Relaxed structures: Pm-3m SrHg(110) on I4/mcm Ir3Si(110)

4 cells of SrHg(110) on 3 of Ir3Si(110), with [001] along [001]; the film is strained by +0.8% and −0.7% in the plane and +0.0% along its normal. The learned potential PET-MAD placed the film on the substrate, for up to three pairs of terminations. DFT then relaxed up to 6 Å on each side of the interface, with the rest of the substrate held and the rest of the film rigid, and the same atoms of each slab alone.

The interface (20 Hg, 72 Ir, 24 Si and 20 Sr atoms), relaxed in r2SCAN+rVV10:
136
Lattice="-5.8343 5.4175 0 -4.6287 -10.835 0 0 0 40.96" pbc="T T F"
Ir -6.488 -4.063 6.807
Ir -6.89 1.354 6.807
Ir -1.458 1.354 6.807
Ir -9.207 -4.067 7.072
Ir -3.775 -4.067 7.072
Ir -4.176 1.351 7.072
Si -4.829 -8.079 8.35
Si -7.747 -5.465 8.349
Si -5.231 -2.661 8.35
Si -8.149 -0.048 8.349
Si -2.716 -0.048 8.349
Si -5.633 2.756 8.35
Ir -7.23 -7.776 8.363
Ir -5.348 -5.769 8.363
Ir -7.631 -2.359 8.363
Ir -2.199 -2.359 8.363
Ir -5.75 -0.352 8.363
Ir -0.318 -0.352 8.363
Ir -9.204 -4.065 9.742
Ir -3.771 -4.065 9.742
Ir -4.173 1.352 9.742
Ir -3.575 -6.773 10.156
Ir -3.977 -1.355 10.156
Ir -4.379 4.062 10.156
Ir -6.087 -9.478 10.255
Ir -6.489 -4.061 10.255
Ir -6.891 1.357 10.255
Ir -6.291 -6.772 10.696
Ir -6.693 -1.354 10.696
Ir -1.26 -1.354 10.696
Si -4.83 -8.126 12.052
Si -7.747 -5.417 12.052
Si -2.314 -5.417 12.052
Ir -10.133 -5.062 12.052
Ir -4.7 -5.062 12.052
Ir -8.278 -3.065 12.052
Ir -2.846 -3.065 12.052
Si -5.232 -2.709 12.052
Si -2.716 0 12.052
Ir -5.102 0.356 12.052
Ir -3.248 2.353 12.052
Si -5.633 2.709 12.052
Ir -6.288 -6.772 13.415
Ir -6.69 -1.354 13.415
Ir -1.258 -1.354 13.415
Ir -3.572 -6.772 13.901
Ir -6.489 -4.063 13.901
Ir -3.974 -1.354 13.901
Ir -6.891 1.354 13.901
Ir -1.459 1.354 13.901
Ir -4.376 4.063 13.901
Ir -9.205 -4.063 14.386
Ir -3.773 -4.063 14.386
Ir -4.175 1.354 14.386
Si -4.866 -8.163 15.73
Si -7.716 -5.374 15.745
Si -5.246 -2.716 15.734
Si -8.137 0.024 15.736
Si -5.653 2.695 15.716
Ir -7.246 -7.748 15.752
Ir -5.332 -5.795 15.756
Ir -2.195 -2.352 15.757
Ir -7.632 -2.335 15.76
Ir -5.755 -0.356 15.761
Ir -0.323 -0.361 15.755
Si -2.725 0.008 15.767
Ir -9.213 -4.051 17.132
Ir -3.776 -4.06 17.118
Ir -4.197 1.385 17.128
Ir -3.568 -6.759 17.648
Ir -6.482 -4.058 17.587
Ir -3.971 -1.342 17.601
Ir -6.907 1.36 17.635
Ir -1.47 1.357 17.596
Ir -4.392 4.075 17.636
Ir -6.298 -6.763 18.074
Ir -6.658 -1.362 18.111
Ir -1.265 -1.334 18.092
Si -4.835 -8.14 19.348
Si -7.804 -5.38 19.321
Si -2.374 -5.378 19.373
Si -2.761 -0.03 19.424
Si -5.598 2.709 19.378
Ir -10.223 -5.018 19.517
Ir -4.787 -4.984 19.487
Ir -8.177 -3.077 19.455
Ir -2.845 -3.056 19.456
Ir -5.146 0.394 19.47
Ir -3.153 2.307 19.513
Si -5.282 -2.678 19.581
Ir -6.339 -6.658 20.787
Ir -1.283 -1.43 20.841
Ir -6.795 -1.226 20.849
Ir -3.68 -6.901 21.002
Ir -8.992 -6.76 21.005
Ir -3.996 -1.299 21.162
Sr -1.518 1.399 22.056
Sr -3.393 -4.257 22.292
Sr -7.638 -4.106 22.327
Sr -5.391 1.501 22.365
Hg -5.256 -6.723 23.367
Hg -5.74 -1.676 23.354
Hg -2.383 -1.385 23.483
Hg -5.284 4.639 23.46
Hg -3.551 0.729 25.449
Sr -7.67 -6.782 25.69
Hg -7.213 -3.36 25.684
Sr -4.753 -9.429 25.803
Sr -6.893 -0.011 25.844
Hg -6.431 3.283 25.818
Hg -4.35 -6.004 25.921
Sr -3.981 -2.672 25.936
Hg -6.255 -8.101 28.538
Hg -9.172 -5.392 28.538
Sr -5.827 -4.715 28.538
Hg -2.482 -4.038 28.538
Sr -8.744 -2.006 28.538
Hg -5.399 -1.329 28.538
Sr -2.054 -0.652 28.538
Sr -4.972 2.057 28.538
Sr -4.796 -9.457 31.286
Sr -7.713 -6.749 31.286
Sr -3.94 -2.685 31.286
Sr -6.857 0.023 31.286
Hg -4.369 -6.069 31.382
Hg -7.286 -3.36 31.382
Hg -3.513 0.703 31.382
Hg -6.431 3.412 31.382
Hg -6.259 -8.104 33.955
Hg -9.177 -5.396 33.955
Hg -2.487 -4.041 33.955
Hg -5.404 -1.332 33.955
Sr -5.828 -4.717 34.153
Sr -8.745 -2.008 34.153
Sr -2.055 -0.654 34.153
Sr -4.972 2.055 34.153

The strained slab of Pm-3m SrHg(110) alone (20 Hg and 20 Sr atoms), relaxed in r2SCAN+rVV10:
40
Lattice="-5.8343 5.4175 0 -4.6287 -10.835 0 0 0 25.6" pbc="T T F"
Sr -5.853 -4.701 7.224
Sr -8.775 -1.997 7.225
Sr -2.081 -0.638 7.225
Sr -5.001 2.067 7.225
Hg -6.288 -8.085 7.485
Hg -9.196 -5.385 7.486
Hg -2.508 -4.027 7.486
Hg -5.431 -1.315 7.485
Hg -4.398 -6.056 9.975
Hg -7.314 -3.349 9.975
Hg -3.543 0.715 9.975
Hg -6.459 3.424 9.974
Sr -4.825 -9.444 10.106
Sr -7.742 -6.735 10.108
Sr -3.968 -2.67 10.106
Sr -6.887 0.036 10.109
Hg -6.285 -8.088 12.809
Hg -9.202 -5.38 12.809
Sr -5.857 -4.702 12.809
Hg -2.512 -4.025 12.809
Sr -8.774 -1.994 12.809
Hg -5.429 -1.316 12.809
Sr -2.084 -0.639 12.809
Sr -5.001 2.069 12.809
Sr -4.825 -9.445 15.556
Sr -7.742 -6.736 15.556
Sr -3.969 -2.673 15.556
Sr -6.887 0.036 15.556
Hg -4.399 -6.056 15.653
Hg -7.316 -3.347 15.653
Hg -3.543 0.716 15.653
Hg -6.46 3.425 15.653
Hg -6.289 -8.092 18.226
Hg -9.206 -5.383 18.226
Hg -2.516 -4.029 18.226
Hg -5.433 -1.32 18.226
Sr -5.858 -4.704 18.424
Sr -8.775 -1.996 18.424
Sr -2.085 -0.641 18.424
Sr -5.002 2.067 18.424

The interface (20 Hg, 72 Ir, 24 Si and 20 Sr atoms), relaxed in r2SCAN+rVV10:
136
Lattice="-5.8343 5.4175 0 -4.6287 -10.835 0 0 0 40.32" pbc="T T F"
Ir -7.233 -7.797 6.912
Ir -5.342 -5.754 6.913
Ir -7.635 -2.379 6.912
Ir -2.202 -2.379 6.912
Ir -5.744 -0.336 6.913
Ir -0.311 -0.336 6.913
Si -4.892 -8.07 7.051
Si -7.681 -5.484 7.057
Si -5.294 -2.652 7.051
Si -8.083 -0.066 7.057
Si -2.65 -0.066 7.057
Si -5.696 2.765 7.051
Ir -9.204 -4.067 8.192
Ir -3.771 -4.067 8.192
Ir -4.173 1.351 8.192
Ir -3.575 -6.777 8.756
Ir -6.488 -4.063 8.759
Ir -3.977 -1.359 8.756
Ir -6.89 1.355 8.759
Ir -1.458 1.355 8.759
Ir -4.379 4.058 8.756
Ir -6.29 -6.773 9.22
Ir -6.692 -1.355 9.22
Ir -1.26 -1.355 9.22
Si -4.813 -8.143 10.632
Si -7.761 -5.404 10.631
Si -2.329 -5.404 10.631
Ir -10.144 -5.078 10.586
Ir -4.712 -5.078 10.586
Ir -8.264 -3.05 10.588
Ir -2.832 -3.05 10.588
Si -5.215 -2.725 10.632
Si -2.731 0.014 10.631
Ir -5.113 0.339 10.586
Ir -3.234 2.368 10.588
Si -5.617 2.692 10.632
Ir -6.288 -6.772 11.955
Ir -6.69 -1.354 11.955
Ir -1.258 -1.354 11.955
Ir -3.572 -6.772 12.441
Ir -6.489 -4.063 12.441
Ir -3.974 -1.354 12.441
Ir -6.891 1.354 12.441
Ir -1.459 1.354 12.441
Ir -4.376 4.063 12.441
Ir -9.205 -4.063 12.926
Ir -3.773 -4.063 12.926
Ir -4.175 1.354 12.926
Si -4.83 -8.126 14.289
Ir -7.215 -7.77 14.289
Ir -5.361 -5.773 14.289
Si -7.747 -5.417 14.289
Si -2.314 -5.417 14.289
Si -5.232 -2.709 14.289
Ir -7.617 -2.353 14.289
Ir -2.185 -2.353 14.289
Ir -5.763 -0.356 14.289
Ir -0.331 -0.356 14.289
Si -2.716 0 14.289
Si -5.633 2.709 14.289
Ir -3.773 -4.063 15.672
Ir -9.188 -4.044 15.667
Ir -4.194 1.336 15.667
Ir -1.459 1.355 16.121
Ir -4.376 4.064 16.111
Ir -3.554 -6.761 16.175
Ir -6.478 -4.04 16.18
Ir -3.992 -1.364 16.174
Ir -6.904 1.331 16.181
Ir -6.296 -6.779 16.593
Ir -1.251 -1.346 16.593
Ir -6.689 -1.355 16.672
Si -4.793 -8.109 17.873
Si -7.722 -5.377 17.882
Ir -10.107 -5.048 17.922
Si -2.755 -0.015 17.873
Ir -3.273 2.34 17.922
Si -5.659 2.671 17.883
Ir -4.718 -5.082 18.01
Ir -2.83 -3.041 18.011
Ir -8.243 -3.025 18.107
Si -5.261 -2.681 18.104
Si -8.12 -0.025 18.095
Ir -5.139 0.319 18.106
Ir -6.387 -6.885 19.316
Ir -1.162 -1.237 19.316
Ir -6.693 -1.351 19.603
Ir -3.661 -6.787 19.799
Ir -6.495 -4.154 19.798
Ir -3.886 -1.333 19.799
Ir -6.888 1.447 19.798
Ir -4.849 -9.143 20.094
Ir -8.755 -5.516 20.102
Ir -2.69 1.023 20.096
Ir -4.628 2.805 20.099
Ir -3.775 -4.061 20.219
Hg -5.302 -2.641 22.002
Hg -8.081 -0.064 22.002
Sr -5.671 -6.096 22.147
Sr -1.878 -2.028 22.147
Sr -8.485 -3.285 22.19
Sr -4.896 0.579 22.189
Hg -6.086 -9.478 22.568
Hg -4.378 4.063 22.568
Sr -3.776 -4.062 24.83
Sr -6.693 -1.353 24.942
Hg -4.246 -7.459 25.048
Hg -3.307 -0.666 25.049
Sr -10.446 -5.396 25.122
Hg -7.124 -4.78 25.051
Hg -6.263 2.072 25.051
Sr -2.94 2.687 25.122
Sr -5.663 -6.094 27.754
Hg -2.317 -5.417 27.754
Sr -8.58 -3.385 27.754
Hg -5.235 -2.708 27.754
Sr -1.89 -2.031 27.754
Sr -4.807 0.678 27.754
Hg -1.462 1.355 27.754
Hg -4.379 4.064 27.754
Sr -3.775 -4.064 30.502
Sr -6.692 -1.356 30.502
Sr -0.002 -0.001 30.502
Sr -2.919 2.708 30.502
Hg -4.204 -7.448 30.598
Hg -7.121 -4.739 30.598
Hg -3.349 -0.676 30.598
Hg -6.266 2.033 30.598
Hg -2.322 -5.42 33.171
Hg -5.239 -2.711 33.171
Hg -1.466 1.352 33.171
Hg -4.383 4.061 33.171
Sr -5.663 -6.096 33.369
Sr -8.58 -3.387 33.369
Sr -1.89 -2.033 33.369
Sr -4.807 0.676 33.369

The interface (20 Hg, 72 Ir, 24 Si and 20 Sr atoms), relaxed in r2SCAN+rVV10:
136
Lattice="-5.8343 5.4175 0 -4.6287 -10.835 0 0 0 40.32" pbc="T T F"
Ir -6.278 -6.788 6.684
Ir -6.68 -1.37 6.684
Ir -1.247 -1.37 6.684
Ir -8.993 -6.769 7.064
Ir -3.561 -6.769 7.064
Ir -6.493 -4.066 7.062
Ir -3.963 -1.351 7.064
Ir -6.895 1.351 7.062
Ir -1.463 1.351 7.062
Ir -9.207 -4.065 7.407
Ir -3.775 -4.065 7.407
Ir -4.176 1.353 7.407
Si -4.843 -8.111 8.694
Si -7.728 -5.428 8.703
Si -5.245 -2.694 8.694
Si -8.13 -0.011 8.703
Si -2.698 -0.011 8.703
Si -5.647 2.724 8.694
Ir -7.243 -7.802 8.831
Ir -5.334 -5.745 8.831
Ir -7.645 -2.384 8.831
Ir -2.212 -2.384 8.831
Ir -5.736 -0.328 8.831
Ir -0.304 -0.328 8.831
Ir -9.208 -4.065 10.134
Ir -3.776 -4.065 10.134
Ir -4.178 1.352 10.134
Ir -3.575 -6.774 10.648
Ir -6.491 -4.061 10.649
Ir -3.977 -1.357 10.648
Ir -6.893 1.356 10.649
Ir -1.46 1.356 10.649
Ir -4.379 4.061 10.648
Ir -6.291 -6.772 11.129
Ir -6.693 -1.355 11.129
Ir -1.261 -1.355 11.129
Si -4.83 -8.126 12.478
Si -7.747 -5.417 12.478
Si -2.314 -5.417 12.478
Ir -10.133 -5.062 12.478
Ir -4.7 -5.062 12.478
Ir -8.278 -3.065 12.478
Ir -2.846 -3.065 12.478
Si -5.232 -2.709 12.478
Si -2.716 0 12.478
Ir -5.102 0.356 12.478
Ir -3.248 2.353 12.478
Si -5.633 2.709 12.478
Ir -6.288 -6.772 13.841
Ir -6.69 -1.354 13.841
Ir -1.258 -1.354 13.841
Ir -3.572 -6.772 14.326
Ir -6.489 -4.063 14.326
Ir -3.974 -1.354 14.326
Ir -6.891 1.354 14.326
Ir -1.459 1.354 14.326
Ir -4.376 4.063 14.326
Ir -9.205 -4.063 14.812
Ir -3.773 -4.063 14.812
Ir -4.175 1.354 14.812
Si -4.845 -8.119 16.099
Si -7.739 -5.433 16.098
Si -5.238 -2.692 16.098
Si -8.133 -0.005 16.1
Si -2.712 -0.007 16.116
Si -5.638 2.716 16.115
Ir -7.213 -7.769 16.207
Ir -5.362 -5.773 16.205
Ir -7.615 -2.352 16.204
Ir -2.179 -2.348 16.196
Ir -5.764 -0.356 16.208
Ir -0.336 -0.359 16.196
Ir -9.21 -4.071 17.537
Ir -3.767 -4.052 17.538
Ir -4.174 1.356 17.535
Ir -3.57 -6.769 18.015
Ir -6.488 -4.062 18.016
Ir -3.966 -1.33 18.029
Ir -1.48 1.348 18.028
Ir -6.869 1.362 18.028
Ir -4.382 4.041 18.028
Ir -6.288 -6.774 18.648
Ir -6.686 -1.35 18.646
Ir -1.257 -1.353 18.575
Si -4.671 -8.246 19.509
Si -7.878 -5.273 19.511
Si -2.467 -5.298 19.517
Si -5.098 -2.851 19.514
Si -2.797 0.072 19.677
Si -5.554 2.641 19.678
Ir -10.191 -5.125 19.975
Ir -4.739 -5.101 20.037
Ir -8.236 -3.023 20.039
Ir -2.783 -2.999 19.975
Ir -5.125 0.34 20.003
Ir -3.225 2.374 20
Hg -1.252 -1.341 21.889
Sr -5.474 -8.81 22.397
Sr -8.386 -6.1 22.403
Sr -4.575 -1.997 22.401
Sr -7.487 0.719 22.403
Hg -4.167 1.366 22.457
Hg -7.903 -2.658 22.649
Hg -5.051 -5.43 22.655
Hg -6.906 -7.433 25.224
Hg -9.809 -4.71 25.234
Hg -3.154 -3.39 25.233
Hg -6.055 -0.666 25.22
Sr -2.701 0.009 25.221
Sr -5.629 2.726 25.224
Sr -3.563 -6.758 25.318
Sr -6.481 -4.048 25.32
Sr -5.449 -8.789 27.978
Sr -8.366 -6.08 27.978
Hg -5.021 -5.403 27.978
Hg -7.938 -2.694 27.978
Sr -4.593 -2.017 27.978
Hg -1.248 -1.34 27.978
Sr -7.511 0.692 27.978
Hg -4.166 1.369 27.978
Sr -3.562 -6.759 30.726
Sr -6.479 -4.051 30.726
Sr -2.706 0.012 30.726
Sr -5.623 2.721 30.726
Hg -6.908 -7.434 30.823
Hg -9.825 -4.725 30.823
Hg -3.135 -3.371 30.823
Hg -6.052 -0.662 30.823
Hg -5.026 -5.406 33.396
Hg -7.943 -2.698 33.396
Hg -1.253 -1.343 33.396
Hg -4.17 1.365 33.396
Sr -5.45 -8.791 33.593
Sr -8.367 -6.082 33.593
Sr -4.594 -2.019 33.593
Sr -7.511 0.69 33.593
